Relaxed structures: GaSb/In0.4375Al0.125Ga0.4375As0.75Sb0.25 on GaSb(001)

Each layer is strained to the substrate's lattice, and an alloy is one quasirandom cell.

Bulk In0.4375Al0.125Ga0.4375As0.75Sb0.25, strained in its (001) plane (2 Al, 12 As, 7 Ga, 7 In and 4 Sb atoms), relaxed in r2SCAN+rVV10:
32
Lattice="8.6394 0 0 0 8.6394 0 0 0 11.5893" pbc="T T T"
Al 4.262 4.333 0.584
In 0.05 4.358 0.602
Ga 4.331 8.625 0.691
In 8.605 8.601 0.727
As 2.278 0.005 2.04
As 2.274 4.29 2.05
As 6.338 8.555 2.139
Sb 6.377 4.412 2.185
In 2.304 6.493 3.539
In 2.233 2.114 3.619
Ga 6.324 6.617 3.628
In 6.43 2.039 3.701
Sb 8.555 6.608 5.008
As 0.026 1.989 5.117
As 4.402 6.533 5.16
As 4.311 2.131 5.265
Ga 4.366 4.36 6.448
In 8.6 4.239 6.465
Ga 8.632 0.035 6.649
Ga 4.331 8.627 6.604
As 2.181 8.563 7.921
As 6.457 0.02 8.018
Sb 2.261 4.421 7.99
Sb 6.378 4.303 8.11
Ga 2.202 6.621 9.437
Ga 6.44 6.601 9.449
Al 6.426 2.029 9.513
In 2.217 2.05 9.468
As 0.013 6.535 10.684
As 8.547 2.112 10.794
As 4.305 6.544 10.858
As 4.415 2.106 10.965

A superlattice of the two layers (3 Al, 18 As, 33 Ga, 12 In and 30 Sb atoms), relaxed in r2SCAN:
96
Lattice="8.6394 0 0 0 8.6394 0 0 0 35.7211" pbc="T T T"
Ga 0.02 0.094 0.817
Ga 8.631 4.243 0.794
Ga 4.341 4.331 0.784
Ga 4.316 8.638 0.802
Sb 2.171 0.006 2.334
Sb 6.484 0.023 2.316
Sb 2.168 4.324 2.295
Sb 6.483 4.3 2.325
Ga 2.184 2.175 3.834
Ga 2.157 6.474 3.83
Ga 6.493 6.484 3.815
Ga 6.464 2.158 3.859
Sb 0.01 2.162 5.345
Sb 4.327 6.479 5.342
Sb 4.317 2.164 5.383
Sb 0.002 6.478 5.351
Ga 0.004 0.001 6.866
Ga 0.002 4.318 6.869
Ga 4.321 4.33 6.885
Ga 4.319 8.631 6.881
Sb 2.154 4.322 8.397
Sb 6.488 4.321 8.393
Sb 2.155 8.633 8.397
Sb 6.487 8.635 8.393
Ga 2.152 2.157 9.914
Ga 6.487 2.16 9.909
Ga 2.151 6.478 9.922
Ga 6.489 6.476 9.916
Sb 4.322 2.159 11.416
Sb 8.635 2.158 11.448
Sb 4.321 6.474 11.423
Sb 8.637 6.475 11.454
Ga 4.327 0 12.93
Ga 4.315 4.313 12.942
Ga 0.001 4.315 12.981
Ga 8.628 8.637 12.974
Sb 2.178 0.002 14.449
Sb 2.177 4.308 14.487
Sb 6.458 4.314 14.477
Sb 6.456 8.63 14.489
Ga 2.184 2.133 16.002
Ga 6.448 2.159 16.003
Ga 2.196 6.496 15.974
Ga 6.435 6.463 16.014
Sb 0.014 6.481 17.428
Sb 8.635 2.139 17.465
Sb 4.317 2.149 17.569
Sb 4.294 6.471 17.581
Ga 4.319 -0.001 19.106
Al 4.221 4.299 19.133
In 0.079 4.328 19.158
In 8.609 8.609 19.201
As 2.288 0.011 20.51
As 2.269 4.283 20.624
As 6.321 8.571 20.583
Sb 6.371 4.384 20.68
In 2.31 6.519 22.043
In 2.233 2.089 22.136
Ga 6.316 6.62 22.082
In 6.421 2.021 22.199
Sb 8.542 6.618 23.476
As 0.017 1.981 23.608
As 4.414 6.541 23.642
As 4.312 2.125 23.766
In 8.595 4.246 24.935
Ga 4.368 4.365 24.931
Ga 8.623 0.029 25.127
Ga 4.337 8.623 25.089
As 2.179 8.562 26.383
As 6.457 0.022 26.492
Sb 2.258 4.423 26.463
Sb 6.379 4.309 26.588
In 2.22 2.043 27.933
Ga 2.204 6.63 27.9
Ga 6.439 6.612 27.919
Al 6.427 2.026 27.977
As 0.014 6.549 29.135
As 8.545 2.105 29.249
As 4.306 6.56 29.319
As 4.42 2.094 29.427
Al 4.264 4.338 30.589
In 0.046 4.364 30.613
Ga 4.339 8.623 30.774
In 8.602 8.601 30.781
As 2.275 4.302 32.027
As 2.264 0.014 32.109
Sb 6.372 4.426 32.175
As 6.358 8.547 32.231
In 2.212 2.172 33.626
In 2.293 6.462 33.553
In 6.446 2.09 33.717
Ga 6.344 6.57 33.691
Sb 8.581 6.497 35.089
As 0.029 2.161 35.154
As 4.304 2.159 35.237
As 4.381 6.496 35.176
